Relaxed structures: SrPd3Si

One point defect at a time was put into SrPd3Si: Sr vacancy; Pd vacancy (9-fold site). The perfect cell has 40 atoms. Its lattice was held, and the atoms relaxed.

SrPd3Si (P4/nmm), relaxed in r2SCAN:
{"group": "P4/nmm", "origin": 2, "cell": {"a": 5.992, "c": 5.272}, "sites": [["Pd", "2c", 0.25, 0.25, 0.1576], ["Pd", "4e", 0, 0, 0.5], ["Si", "2c", 0.25, 0.25, 0.7195], ["Sr", "2a", 0.25, 0.75, 0]]}

SrPd3Si (P4/nmm), relaxed in PBEsol:
{"group": "P4/nmm", "origin": 2, "cell": {"a": 5.914, "c": 5.269}, "sites": [["Pd", "2c", 0.25, 0.25, 0.16], ["Pd", "4e", 0, 0, 0.5], ["Si", "2c", 0.25, 0.25, 0.7237], ["Sr", "2a", 0.25, 0.75, 0]]}

A neutral Sr vacancy in SrPd3Si (P4/nmm), 40-atom cell, relaxed in r2SCAN:
{"group": "I-4m2", "cell": {"a": 11.983, "c": 10.544}, "sites": [["Pd", "8h", 0.1246, 0.3754, 0.75], ["Pd", "8h", 0.1253, 0.3747, 0.25], ["Pd", "8i", 0, 0.2444, 0.0777], ["Pd", "8i", 0, 0.2502, 0.5785], ["Pd", "16j", 0.1236, 0.1242, 0.7506], ["Si", "8i", 0, 0.2484, 0.8603], ["Si", "8i", 0, 0.2492, 0.3594], ["Sr", "2b", 0, 0, 0.5], ["Sr", "4f", 0, 0.5, 0.0027], ["Sr", "8g", 0.2492, 0.2492, 0]]}

A neutral Sr vacancy in SrPd3Si (P4/nmm), 40-atom cell, relaxed in PBEsol:
{"group": "I-4m2", "cell": {"a": 11.828, "c": 10.539}, "sites": [["Pd", "8h", 0.1246, 0.3754, 0.75], ["Pd", "8h", 0.1253, 0.3747, 0.25], ["Pd", "8i", 0, 0.2443, 0.0794], ["Pd", "8i", 0, 0.2504, 0.5797], ["Pd", "16j", 0.1238, 0.1245, 0.7499], ["Si", "8i", 0, 0.2478, 0.8626], ["Si", "8i", 0, 0.2495, 0.3615], ["Sr", "2b", 0, 0, 0.5], ["Sr", "4f", 0, 0.5, 0.0025], ["Sr", "8g", 0.2492, 0.2492, 0]]}

A neutral Pd vacancy (9-fold site) in SrPd3Si (P4/nmm), 40-atom cell, relaxed in r2SCAN:
{"group": "I4mm", "cell": {"a": 11.983, "c": 10.544}, "sites": [["Pd", "2a", 0, 0, 0.6673], ["Pd", "4b", 0, 0.5, 0.171], ["Pd", "8c", 0.1226, 0.1226, 0.0001], ["Pd", "8c", 0.1297, 0.1297, 0.4988], ["Pd", "8c", 0.2483, 0.2483, 0.8282], ["Pd", "16e", 0.1231, 0.3728, 0.9993], ["Si", "2a", 0, 0, 0.4162], ["Si", "2a", 0, 0, 0.8877], ["Si", "4b", 0, 0.5, 0.39], ["Si", "8c", 0.2471, 0.2471, 0.1104], ["Sr", "8d", 0, 0.2453, 0.2505], ["Sr", "8d", 0, 0.25, 0.7476]]}

A neutral Pd vacancy (9-fold site) in SrPd3Si (P4/nmm), 40-atom cell, relaxed in PBEsol:
{"group": "I4mm", "cell": {"a": 11.828, "c": 10.539}, "sites": [["Pd", "2a", 0, 0, 0.6659], ["Pd", "4b", 0, 0.5, 0.1699], ["Pd", "8c", 0.1226, 0.1226, 0.0003], ["Pd", "8c", 0.1292, 0.1292, 0.4991], ["Pd", "8c", 0.2483, 0.2483, 0.8295], ["Pd", "16e", 0.1234, 0.3732, 0.9994], ["Si", "2a", 0, 0, 0.4104], ["Si", "2a", 0, 0, 0.8852], ["Si", "4b", 0, 0.5, 0.3878], ["Si", "8c", 0.2473, 0.2473, 0.1123], ["Sr", "8d", 0, 0.2453, 0.2504], ["Sr", "8d", 0, 0.25, 0.7478]]}
